Relaxed structures from a DFT study of As on N's site at the intrinsic stacking fault on (111) in AlN (F-43m)

They can include metastable forms, forms that only their symmetry keeps from distorting, and reference structures, such as a clean host or a free molecule. Many lattices were held, and may come from another functional. Learned potentials proposed many of the starting structures, and made any amorphous part.

A periodic cell with the fault and a point defect at one site (132 Al, 1 As and 131 N atoms), relaxed in r2SCAN:
264
Lattice="9.2651 -5.3492 0 0 10.6984 0 0 0 27.6933" pbc="T T T"
Al 4.635 -2.676 0.029
Al 7.726 -2.678 0.036
Al 0.001 -0.001 0.034
Al 3.089 -0.001 0.034
Al 6.179 -0.002 0.029
Al 1.545 2.674 0.034
Al 4.629 2.672 0.036
Al 7.72 2.673 0.029
Al 6.176 5.347 0.029
Al 0.001 5.35 0.029
Al 3.089 5.35 0.029
Al 1.545 8.028 0.036
N 4.634 -2.676 1.921
N 7.723 -2.676 1.926
N 0 -0.001 1.924
N 3.089 -0.001 1.924
N 6.178 -0.001 1.921
N 1.545 2.674 1.924
N 4.632 2.673 1.926
N 7.721 2.673 1.921
N 0 5.349 1.921
N 3.089 5.349 1.921
N 6.176 5.348 1.921
N 1.545 8.025 1.926
Al 6.178 -3.568 2.546
Al 1.545 -0.891 2.549
Al 4.634 -0.893 2.546
Al 7.722 -0.892 2.546
Al 0.001 1.782 2.549
Al 3.088 1.782 2.549
Al 6.177 1.782 2.546
Al 1.545 4.458 2.546
Al 4.632 4.457 2.546
Al 7.721 4.456 2.546
Al 0 7.132 2.546
Al 3.089 7.132 2.546
N 6.177 -3.567 4.436
N 1.544 -0.892 4.439
N 4.633 -0.893 4.437
N 7.722 -0.892 4.436
N 0.001 1.782 4.439
N 3.088 1.782 4.439
N 6.177 1.782 4.436
N 1.544 4.457 4.437
N 4.632 4.457 4.436
N 7.721 4.456 4.437
N 0 7.132 4.436
N 3.089 7.132 4.437
Al 7.721 -4.459 5.061
Al 3.089 -1.784 5.061
Al 6.178 -1.784 5.06
Al 1.544 0.891 5.063
Al 4.633 0.89 5.061
Al 7.721 0.891 5.059
Al 0.001 3.565 5.061
Al 3.088 3.565 5.061
Al 6.176 3.565 5.06
Al 1.544 6.241 5.06
Al 4.633 6.24 5.059
Al 0 8.915 5.061
N 7.721 0.891 6.948
N 4.632 6.24 6.948
N 7.721 -4.459 6.951
N 3.088 -1.783 6.951
N 6.177 -1.784 6.95
N 1.544 0.891 6.953
N 4.632 0.891 6.951
N 0 3.565 6.951
N 3.088 3.565 6.951
N 6.176 3.565 6.95
N 1.544 6.241 6.95
N 0 8.915 6.951
Al 7.721 -2.676 7.575
Al 0 -0.001 7.576
Al 3.088 -0.001 7.576
Al 6.177 -0.001 7.572
Al 1.544 2.674 7.576
Al 4.632 2.674 7.575
Al 7.721 2.673 7.572
Al 0 5.349 7.572
Al 3.089 5.349 7.572
Al 6.176 5.349 7.572
Al 1.544 8.024 7.575
Al 4.632 8.023 7.572
N 7.721 -2.675 9.466
N 0 0 9.467
N 3.087 0 9.467
N 6.176 0.001 9.461
N 9.264 -0.001 9.461
N 1.544 2.674 9.467
N 4.631 2.674 9.466
N 7.721 2.673 9.461
N 3.089 5.348 9.461
N 6.176 5.35 9.461
N 1.544 8.024 9.466
N 4.631 8.023 9.461
Al 1.544 -0.892 10.092
Al 4.634 -0.893 10.083
Al 7.719 -0.891 10.087
Al 0 1.783 10.092
Al 3.088 1.783 10.092
Al 6.178 1.784 10.087
Al 1.544 4.46 10.083
Al 4.634 4.459 10.087
Al 7.718 4.456 10.083
Al -0.001 7.13 10.087
Al 3.088 7.13 10.087
Al 6.174 7.133 10.087
N 1.544 -0.892 11.988
N 4.637 -0.894 11.971
N 7.717 -0.889 11.976
N -0.001 1.783 11.988
N 3.088 1.783 11.988
N 6.18 1.785 11.976
N 9.264 1.778 11.976
N 1.544 4.463 11.971
N 4.635 4.46 11.976
N 7.716 4.455 11.971
N 3.088 7.128 11.976
N 6.172 7.134 11.976
Al 3.098 -1.789 12.594
Al 6.178 -1.784 12.609
Al 9.264 -1.772 12.594
Al 1.544 0.891 12.613
Al 4.642 0.886 12.594
Al 7.72 0.891 12.61
Al 3.088 3.578 12.594
Al 6.174 3.565 12.609
Al 9.255 3.56 12.594
Al 1.544 6.242 12.609
Al 4.632 6.241 12.61
Al 7.71 6.235 12.594
N 6.179 -1.785 14.493
N 9.263 -1.762 14.468
N 1.544 0.892 14.515
N 4.651 0.882 14.468
N 7.72 0.892 14.493
N 3.089 3.588 14.468
N 6.173 3.564 14.493
N 9.247 3.554 14.468
N 1.544 6.244 14.493
N 4.632 6.241 14.493
N 7.701 6.231 14.468
N 3.106 8.903 14.468
Al 9.222 -3.542 15.047
Al 3.13 1.808 15.047
Al 1.544 9.758 15.047
Al 4.634 -0.893 15.11
Al 7.719 -0.888 15.115
Al 6.18 1.783 15.115
Al 9.262 1.78 15.115
Al 1.544 4.461 15.111
Al 4.634 4.461 15.115
Al 7.718 4.456 15.11
Al 3.09 7.129 15.115
Al 6.172 7.132 15.115
N 9.208 -3.534 16.909
N 3.144 1.816 16.909
N 1.544 9.742 16.909
N 4.629 -0.89 17
N 7.716 -0.888 16.999
N 6.181 1.785 16.999
N 9.264 1.778 16.999
N 1.544 4.454 17
N 4.636 4.461 16.999
N 7.724 4.459 17
N 3.089 7.127 16.999
N 6.171 7.134 16.999
Al 1.544 0.892 17.226
Al 6.177 -1.783 17.622
Al 9.263 -1.78 17.622
Al 4.636 0.892 17.622
Al 7.72 0.892 17.619
Al 3.09 3.569 17.622
Al 6.176 3.566 17.621
Al 9.263 3.563 17.622
Al 1.544 6.241 17.621
Al 4.632 6.241 17.619
Al 7.717 6.241 17.622
Al 3.09 8.912 17.622
N 6.193 -1.793 19.521
N 9.226 -1.696 19.527
As 1.544 0.891 19.475
N 4.728 0.882 19.527
N 7.721 0.891 19.513
N 9.209 3.489 19.527
N 6.16 3.557 19.521
N 3.127 3.653 19.527
N 4.632 6.241 19.513
N 7.626 6.231 19.527
N 1.544 6.259 19.521
N 3.144 8.838 19.527
Al 7.734 -2.682 20.153
Al 6.234 -0.021 20.156
Al 9.254 0.06 20.156
Al 7.674 2.635 20.156
Al 4.619 2.667 20.153
Al 6.119 5.328 20.156
Al 3.099 5.409 20.156
Al 1.544 8.039 20.153
Al 4.679 7.984 20.156
Al 3.347 -0.149 20.264
Al 1.544 2.973 20.264
Al 9.007 5.2 20.264
N 7.732 -2.681 22.05
N 4.622 2.668 22.05
N 1.544 8.036 22.05
N 4.654 -2.682 22.057
N 3.143 -0.032 22.133
N 6.194 -0.015 22.057
N 1.545 2.737 22.133
N 7.7 2.667 22.057
N 6.161 5.334 22.057
N 9.211 5.317 22.133
N 0.005 5.371 22.057
N 3.084 5.371 22.057
Al 1.544 -0.889 22.689
Al 4.677 -0.917 22.734
Al 7.739 -0.898 22.683
Al 0.003 1.781 22.689
Al 3.086 1.781 22.689
Al 6.163 1.77 22.683
Al 9.261 1.801 22.683
Al 7.678 4.432 22.734
Al 1.545 4.508 22.734
Al 4.615 4.452 22.683
Al 6.191 7.119 22.683
Al 3.093 7.151 22.683
N 1.545 -0.891 24.587
N 4.652 -0.903 24.611
N 7.73 -0.895 24.577
N 0.001 1.782 24.587
N 3.088 1.782 24.587
N 6.171 1.777 24.577
N 9.264 1.791 24.577
N 7.703 4.446 24.611
N 1.545 4.479 24.611
N 4.625 4.454 24.577
N 3.09 7.141 24.577
N 6.184 7.126 24.577
Al 3.091 -1.78 25.212
Al 6.193 -1.793 25.216
Al 1.545 0.891 25.211
Al 4.631 0.887 25.212
Al 7.721 0.891 25.199
Al 0.005 3.565 25.212
Al 3.085 3.565 25.212
Al 6.161 3.556 25.216
Al 9.264 3.569 25.212
Al 4.633 6.24 25.199
Al 7.724 6.237 25.212
Al 1.545 6.259 25.216
N 7.722 -4.459 27.103
N 3.09 -1.783 27.103
N 6.184 -1.788 27.104
N 1.545 0.891 27.103
N 4.633 0.89 27.103
N 7.722 0.891 27.092
N 0.002 3.565 27.103
N 3.088 3.566 27.103
N 6.171 3.561 27.104
N 1.545 6.248 27.104
N 4.633 6.24 27.092
N 0 8.915 27.103

A periodic cell with the fault and a point defect at one site (132 Al, 1 As and 131 N atoms), relaxed in r2SCAN:
264
Lattice="9.2651 -5.3492 0 0 10.6984 0 0 0 27.6933" pbc="T T T"
Al 7.735 -2.683 0.021
Al 6.236 -0.021 0.022
Al 9.254 0.061 0.022
Al 7.674 2.634 0.022
Al 4.618 2.666 0.021
Al 6.118 5.328 0.022
Al 3.1 5.41 0.022
Al 1.544 8.04 0.021
Al 4.68 7.983 0.022
Al 3.356 -0.155 0.136
Al 1.544 2.982 0.136
Al 8.998 5.195 0.136
N 4.654 -2.682 1.924
N 7.732 -2.682 1.917
N 6.194 -0.015 1.924
N 4.621 2.668 1.917
N 7.699 2.667 1.924
N 6.159 5.334 1.924
N 0.004 5.371 1.924
N 3.084 5.371 1.924
N 1.544 8.037 1.917
N 3.145 -0.033 2.004
N 1.544 2.74 2.004
N 9.207 5.316 2.004
Al 1.544 -0.889 2.558
Al 4.678 -0.918 2.604
Al 7.739 -0.898 2.55
Al 0.002 1.781 2.558
Al 3.086 1.782 2.558
Al 6.162 1.77 2.55
Al 9.26 1.802 2.55
Al 7.675 4.431 2.604
Al 1.544 4.51 2.604
Al 4.614 4.452 2.55
Al 6.191 7.119 2.55
Al 3.092 7.151 2.55
N 7.729 -0.895 4.444
N 6.169 1.777 4.444
N 9.263 1.792 4.444
N 4.623 4.454 4.444
N 3.089 7.141 4.444
N 6.183 7.126 4.444
N 1.544 -0.891 4.456
N 4.652 -0.903 4.48
N 0 1.782 4.456
N 3.087 1.782 4.456
N 7.7 4.446 4.48
N 1.543 4.48 4.48
Al 3.09 -1.779 5.081
Al 6.193 -1.793 5.085
Al 1.543 0.891 5.079
Al 4.629 0.888 5.081
Al 7.72 0.891 5.068
Al 0.004 3.566 5.08
Al 3.083 3.566 5.08
Al 6.159 3.556 5.085
Al 9.262 3.57 5.08
Al 4.632 6.241 5.068
Al 7.723 6.237 5.08
Al 1.544 6.26 5.085
N 3.088 -1.782 6.971
N 6.183 -1.787 6.973
N 1.543 0.892 6.972
N 4.632 0.891 6.972
N 7.72 0.892 6.961
N 0 3.566 6.971
N 3.087 3.566 6.971
N 6.169 3.562 6.973
N 9.264 3.567 6.971
N 1.543 6.249 6.973
N 4.632 6.241 6.961
N 7.72 6.24 6.971
Al 4.634 -2.675 7.591
Al 7.724 -2.677 7.599
Al -0.001 0 7.596
Al 3.087 0 7.596
Al 6.178 -0.001 7.591
Al 1.543 2.675 7.596
Al 4.628 2.672 7.599
Al 7.718 2.674 7.591
Al 6.174 5.348 7.591
Al 0 5.351 7.591
Al 3.087 5.351 7.591
Al 1.543 8.029 7.599
N 4.633 -2.675 9.483
N 7.722 -2.675 9.488
N -0.001 0 9.487
N 3.088 0 9.487
N 6.177 0 9.483
N 1.544 2.675 9.487
N 4.631 2.674 9.488
N 7.72 2.674 9.483
N 6.175 5.349 9.483
N -0.001 5.35 9.483
N 3.088 5.35 9.483
N 1.544 8.026 9.488
Al 6.176 -3.566 10.109
Al 1.544 -0.89 10.112
Al 4.633 -0.892 10.109
Al 7.721 -0.891 10.109
Al 0 1.783 10.112
Al 3.087 1.783 10.112
Al 6.176 1.783 10.109
Al 9.264 1.784 10.109
Al 1.544 4.459 10.109
Al 4.631 4.458 10.109
Al 7.72 4.458 10.109
Al 3.088 7.133 10.109
N 6.176 -3.566 12
N 1.544 -0.891 12.002
N 4.633 -0.891 12
N 7.721 -0.891 12
N 0 1.783 12.002
N 3.088 1.784 12.003
N 6.177 1.783 12
N 1.544 4.459 12
N 4.632 4.459 12
N 7.72 4.458 12
N -0.001 7.133 12
N 3.088 7.133 12
Al 7.72 -4.457 12.625
Al 3.089 -1.783 12.625
Al 6.177 -1.783 12.625
Al 1.544 0.892 12.627
Al 4.633 0.892 12.625
Al 7.721 0.892 12.625
Al 0 3.567 12.625
Al 3.088 3.567 12.625
Al 6.176 3.566 12.625
Al 1.544 6.242 12.625
Al 4.632 6.241 12.625
Al -0.001 8.915 12.625
N 7.72 -4.457 14.505
N 3.089 -1.783 14.505
N 6.177 -1.782 14.506
N 1.544 0.892 14.506
N 4.634 0.893 14.505
N 7.721 0.892 14.506
N -0.001 3.567 14.505
N 3.089 3.567 14.505
N 6.177 3.567 14.506
N 1.544 6.241 14.506
N 4.633 6.241 14.506
N 0 8.915 14.505
Al 6.176 -3.565 15.121
Al 1.544 -0.892 15.119
Al 4.632 -0.891 15.119
Al 7.72 -0.89 15.121
Al -0.001 1.784 15.119
Al 3.089 1.784 15.119
Al 6.178 1.784 15.121
Al 1.544 4.458 15.119
Al 4.633 4.459 15.121
Al 7.721 4.459 15.119
Al 0 7.132 15.121
Al 3.089 7.132 15.121
N 6.175 -3.564 17.002
N 1.545 -0.892 16.999
N 4.631 -0.889 16.999
N 7.719 -0.89 17.002
N -0.001 1.784 16.999
N 3.09 1.784 16.999
N 6.179 1.785 17.002
N 1.545 4.456 16.999
N 4.635 4.459 17.002
N 7.724 4.46 16.999
N 0.001 7.131 17.002
N 3.088 7.131 17.002
Al 7.72 -4.456 17.613
Al 3.088 -1.784 17.613
Al 6.173 -1.78 17.614
Al 1.545 0.892 17.609
Al 4.634 0.893 17.613
Al 7.721 0.892 17.62
Al -0.001 3.567 17.613
Al 3.09 3.567 17.613
Al 6.181 3.569 17.614
Al 1.545 6.236 17.614
Al 4.633 6.241 17.62
Al 0.001 8.915 17.613
N 7.72 -4.454 19.502
N 6.167 -1.777 19.503
N 9.262 -1.783 19.502
N 1.545 0.892 19.498
N 4.635 0.895 19.502
N 7.721 0.892 19.513
N 3.092 3.566 19.503
N 6.188 3.573 19.503
N 1.545 6.229 19.503
N 4.633 6.241 19.513
N 0.003 8.913 19.502
N 3.087 8.913 19.502
Al 9.264 -5.35 20.118
Al 4.629 -2.673 20.137
Al 7.71 -2.667 20.118
Al 3.091 0 20.118
Al 6.174 0.003 20.137
Al 1.545 2.677 20.118
Al 4.645 2.682 20.117
Al 7.726 2.676 20.137
Al -0.001 5.346 20.137
Al 3.09 5.346 20.137
Al 6.18 5.353 20.137
Al 1.545 8.011 20.117
N 7.695 -2.659 21.999
N 0 0 22.007
N 3.089 0 22.007
N 6.171 0.006 22.031
N 9.264 -0.008 22.031
N 1.545 2.675 22.007
N 4.659 2.69 21.999
N 7.729 2.677 22.031
N 3.091 5.341 22.031
N 6.183 5.355 22.031
N 1.545 7.994 21.999
N 4.625 8.027 22.031
Al 9.234 -3.547 22.59
Al 3.121 1.802 22.59
Al 1.545 9.77 22.59
Al 6.171 -3.56 22.656
Al 4.628 -0.888 22.659
Al 7.713 -0.889 22.657
Al 6.184 1.789 22.656
Al 1.545 4.452 22.659
Al 4.641 4.46 22.656
Al 7.726 4.461 22.659
Al 0.003 7.124 22.656
Al 3.087 7.124 22.656
N 9.217 -3.538 24.463
N 3.137 1.811 24.463
N 1.544 9.752 24.463
N 6.172 -3.561 24.551
N 4.628 -0.889 24.557
N 7.714 -0.89 24.551
N 6.182 1.788 24.551
N 1.544 4.453 24.557
N 4.64 4.459 24.551
N 7.726 4.46 24.557
N 0.002 7.125 24.551
N 3.087 7.125 24.551
Al 1.544 0.892 24.843
Al 6.175 -1.782 25.185
Al 9.263 -1.78 25.181
Al 4.637 0.892 25.181
Al 7.721 0.892 25.178
Al 3.091 3.569 25.181
Al 6.179 3.567 25.185
Al 9.264 3.562 25.181
Al 1.544 6.238 25.185
Al 4.633 6.241 25.178
Al 7.717 6.242 25.181
Al 3.09 8.911 25.181
N 6.193 -1.793 27.084
N 9.226 -1.696 27.087
As 1.544 0.891 27.076
N 4.729 0.882 27.087
N 7.721 0.891 27.073
N 9.209 3.488 27.087
N 6.16 3.556 27.084
N 3.127 3.654 27.087
N 4.633 6.24 27.073
N 7.625 6.231 27.087
N 1.544 6.26 27.084
N 3.145 8.837 27.087

A periodic cell with the fault and a point defect at one site (132 Al, 1 As and 131 N atoms), relaxed in r2SCAN:
264
Lattice="9.2651 -5.3492 0 0 10.6984 0 0 0 27.6933" pbc="T T T"
Al 4.63 -2.673 0.012
Al 7.718 -2.671 0.009
Al 3.092 0 0.009
Al 6.176 0 0.006
Al 1.547 2.678 0.009
Al 4.634 2.676 0.012
Al 7.719 2.67 0.009
Al 0 5.347 0.012
Al 3.088 5.349 0.006
Al 6.173 5.35 0.009
Al 1.546 8.02 0.009
N 4.65 -2.685 1.912
N 7.682 -2.588 1.915
As 0.001 -0.001 1.904
N 3.185 -0.011 1.915
N 6.178 -0.001 1.901
N 7.665 2.595 1.915
N 4.617 2.664 1.912
N 1.584 2.761 1.916
N 3.089 5.348 1.901
N 6.082 5.338 1.915
N 0.001 5.367 1.912
N 1.602 7.944 1.915
Al 6.191 -3.575 2.543
Al 4.692 -0.914 2.545
Al 7.71 -0.831 2.545
Al 6.13 1.742 2.545
Al 3.075 1.774 2.543
Al 4.575 4.436 2.545
Al 1.556 4.518 2.545
Al 0.001 7.147 2.543
Al 3.137 7.09 2.545
Al 1.812 -1.047 2.658
Al 0.001 2.09 2.658
Al 7.455 4.302 2.658
N 6.19 -3.575 4.439
N 4.651 -0.908 4.447
N 7.727 -0.871 4.447
N 3.078 1.775 4.439
N 6.157 1.774 4.447
N 4.617 4.441 4.447
N 1.541 4.478 4.447
N 0.001 7.144 4.439
N 3.111 7.123 4.447
N 1.603 -0.926 4.527
N 0.001 1.848 4.526
N 7.665 4.423 4.526
Al 7.725 -4.461 5.08
Al 3.135 -1.811 5.128
Al 6.197 -1.791 5.072
Al 1.543 0.888 5.08
Al 4.62 0.877 5.072
Al 7.718 0.909 5.072
Al 6.133 3.538 5.128
Al 0.002 3.617 5.128
Al 3.071 3.558 5.072
Al 4.648 6.226 5.072
Al 1.55 6.258 5.072
Al 0.002 8.916 5.08
N 7.724 -4.46 6.978
N 3.11 -1.796 7.004
N 6.187 -1.788 6.967
N 1.545 0.889 6.978
N 4.627 0.884 6.967
N 7.721 0.899 6.967
N 0.002 3.587 7.004
N 3.082 3.561 6.967
N 6.159 3.553 7.004
N 1.547 6.248 6.967
N 4.642 6.233 6.967
N 0.002 8.914 6.978
Al 4.652 -2.686 7.609
Al 7.727 -2.677 7.604
Al 0.002 -0.002 7.603
Al 3.088 -0.005 7.604
Al 6.178 -0.002 7.589
Al 1.542 2.673 7.605
Al 4.617 2.663 7.609
Al 7.721 2.677 7.604
Al 3.09 5.348 7.589
Al 6.181 5.344 7.604
Al 0.002 5.367 7.609
Al 1.548 8.026 7.604
N 4.641 -2.68 9.497
N 7.723 -2.676 9.495
N 0.002 -0.001 9.495
N 3.09 -0.002 9.495
N 6.178 -0.001 9.483
N 1.545 2.674 9.495
N 4.627 2.669 9.497
N 7.722 2.674 9.495
N 3.09 5.348 9.483
N 6.179 5.347 9.495
N 0.002 5.356 9.497
N 1.547 8.023 9.495
Al 6.183 -3.57 10.122
Al 1.546 -0.893 10.119
Al 4.636 -0.894 10.115
Al 7.723 -0.891 10.115
Al 0.002 1.782 10.119
Al 3.086 1.78 10.122
Al 6.176 1.781 10.115
Al 1.546 4.459 10.115
Al 4.633 4.455 10.115
Al 7.723 4.456 10.119
Al 0.002 7.136 10.122
Al 3.092 7.13 10.115
N 6.179 -3.567 12.01
N 1.545 -0.892 12.009
N 4.635 -0.892 12.006
N 7.722 -0.891 12.006
N 0.001 1.783 12.009
N 3.088 1.782 12.01
N 6.177 1.782 12.006
N 1.546 4.458 12.006
N 4.633 4.457 12.006
N 7.722 4.457 12.009
N 0.001 7.133 12.01
N 3.09 7.131 12.006
Al 7.723 -4.458 12.633
Al 3.09 -1.784 12.63
Al 6.178 -1.783 12.631
Al 1.545 0.891 12.633
Al 4.634 0.891 12.631
Al 7.722 0.891 12.631
Al 0.001 3.567 12.63
Al 3.089 3.566 12.631
Al 6.177 3.565 12.63
Al 1.546 6.241 12.631
Al 4.634 6.24 12.631
Al 0.001 8.915 12.633
N 7.722 -4.457 14.513
N 3.09 -1.783 14.511
N 6.178 -1.783 14.511
N 1.545 0.892 14.513
N 4.634 0.892 14.511
N 7.721 0.892 14.511
N 0.001 3.567 14.511
N 3.089 3.567 14.511
N 6.177 3.566 14.511
N 1.545 6.241 14.511
N 4.633 6.241 14.511
N 0.001 8.916 14.513
Al 6.177 -3.566 15.125
Al 1.545 -0.891 15.125
Al 4.633 -0.891 15.125
Al 7.722 -0.891 15.125
Al 0.001 1.784 15.125
Al 3.09 1.784 15.125
Al 6.177 1.783 15.125
Al 1.545 4.458 15.125
Al 4.633 4.458 15.125
Al 7.721 4.458 15.125
Al 0.001 7.132 15.125
Al 3.089 7.132 15.125
N 6.176 -3.565 17.006
N 1.544 -0.891 17.005
N 4.632 -0.89 17.006
N 7.721 -0.891 17.006
N 0 1.784 17.005
N 3.089 1.784 17.006
N 6.177 1.784 17.006
N 1.545 4.458 17.006
N 4.633 4.459 17.006
N 7.721 4.458 17.005
N 0 7.132 17.006
N 3.088 7.133 17.006
Al 7.721 -4.457 17.618
Al 3.088 -1.782 17.619
Al 6.176 -1.782 17.621
Al 1.545 0.892 17.618
Al 4.633 0.893 17.621
Al 7.721 0.891 17.621
Al 0 3.566 17.619
Al 3.089 3.567 17.621
Al 6.178 3.567 17.619
Al 1.544 6.241 17.621
Al 4.632 6.242 17.621
Al 0 8.916 17.618
N 7.72 -4.456 19.508
N 3.086 -1.781 19.508
N 6.174 -1.781 19.511
N 1.545 0.893 19.508
N 4.634 0.894 19.511
N 7.721 0.89 19.511
N 0 3.565 19.508
N 3.09 3.568 19.511
N 6.179 3.568 19.508
N 1.544 6.24 19.511
N 4.63 6.243 19.511
N 0 8.915 19.508
Al 4.628 -2.671 20.133
Al 7.719 -2.673 20.132
Al 0 0.001 20.128
Al 3.089 0.002 20.132
Al 6.176 0.001 20.139
Al 1.545 2.676 20.132
Al 4.636 2.678 20.134
Al 7.721 2.674 20.132
Al 0 5.345 20.133
Al 3.088 5.35 20.139
Al 6.175 5.351 20.132
Al 1.544 8.023 20.132
N 4.622 -2.668 22.022
N 7.717 -2.674 22.021
N -0.001 0.001 22.017
N 3.089 0.004 22.021
N 6.176 0.001 22.032
N 1.547 2.675 22.021
N 4.642 2.682 22.022
N 7.722 2.672 22.021
N -0.001 5.338 22.022
N 3.088 5.35 22.032
N 6.175 5.353 22.021
N 1.542 8.022 22.021
Al 6.164 -3.558 22.636
Al 1.545 -0.892 22.636
Al -0.001 1.786 22.636
Al 3.099 1.791 22.636
Al 7.719 4.458 22.636
Al -0.001 7.12 22.636
Al 4.629 -0.888 22.656
Al 7.719 -0.895 22.657
Al 6.18 1.785 22.656
Al 1.545 4.455 22.657
Al 4.635 4.462 22.657
Al 3.084 7.134 22.656
N 6.15 -3.551 24.519
N 1.543 -0.891 24.526
N -0.001 1.783 24.526
N 3.114 1.799 24.519
N 7.72 4.458 24.526
N -0.001 7.103 24.519
N 4.626 -0.885 24.551
N 7.718 -0.899 24.551
N 6.184 1.786 24.551
N 1.545 4.45 24.551
N 4.638 4.464 24.551
N 3.08 7.135 24.551
Al 7.689 -4.439 25.111
Al 1.575 0.91 25.111
Al -0.001 8.879 25.11
Al 3.083 -1.78 25.179
Al 6.168 -1.78 25.177
Al 4.638 0.898 25.177
Al 7.722 0.884 25.177
Al -0.001 3.561 25.179
Al 3.096 3.569 25.177
Al 6.181 3.57 25.179
Al 1.542 6.233 25.177
Al 4.626 6.247 25.177
N 7.673 -4.43 26.984
N 1.592 0.919 26.984
N 0 8.86 26.984
N 3.084 -1.781 27.077
N 6.17 -1.781 27.072
N 4.637 0.897 27.072
N 7.723 0.884 27.072
N 0 3.561 27.077
N 3.095 3.568 27.072
N 6.181 3.568 27.077
N 1.542 6.234 27.072
N 4.627 6.246 27.072
Al 0 0 27.364
